Relaxed structures: Imm2 Cu2SnTe3(101) on Fm-3m Al(111)

1 cell of Cu2SnTe3(101) on 7 of Al(111), with [1-1-1] along [2-31]; the film is strained by +0.0% and −0.2% in the plane and +0.2% along its normal. The learned potential PET-MAD placed the film on the substrate, for up to three pairs of terminations. DFT then relaxed up to 6 Å on each side of the interface, with the rest of the substrate held and the rest of the film rigid, and the same atoms of each slab alone.

The strained slab of Imm2 Cu2SnTe3(101) alone (8 Cu, 4 Sn and 12 Te atoms), relaxed in r2SCAN+rVV10:
24
Lattice="-1.4063 7.3076 0 -5.6254 -4.8717 0 0 0 25.6" pbc="T T F"
Sn -2.598 4.783 6.753
Cu -5.559 -3.317 8.022
Cu -4.136 0.797 8.021
Te -3.693 -1.659 8.08
Te -6.473 1.58 8.302
Te -2.255 2.386 8.297
Sn -3.532 -1.715 10.901
Cu -6.467 1.618 10.857
Cu -2.267 2.356 10.852
Te -6.149 -0.806 11.628
Te -1.624 0.081 11.836
Te -4.541 2.999 11.831
Cu -1.838 0.021 14.385
Cu -4.683 3.178 14.375
Sn -5.946 -0.879 14.474
Te -2.913 4.891 15.16
Te -5.536 -3.475 15.353
Te -4.021 0.908 15.351
Cu -5.569 -3.286 17.924
Cu -4.16 0.784 17.923
Sn -2.763 4.842 18.059
Te -3.865 -1.596 18.832
Te -6.382 1.696 18.838
Te -2.254 2.241 18.839
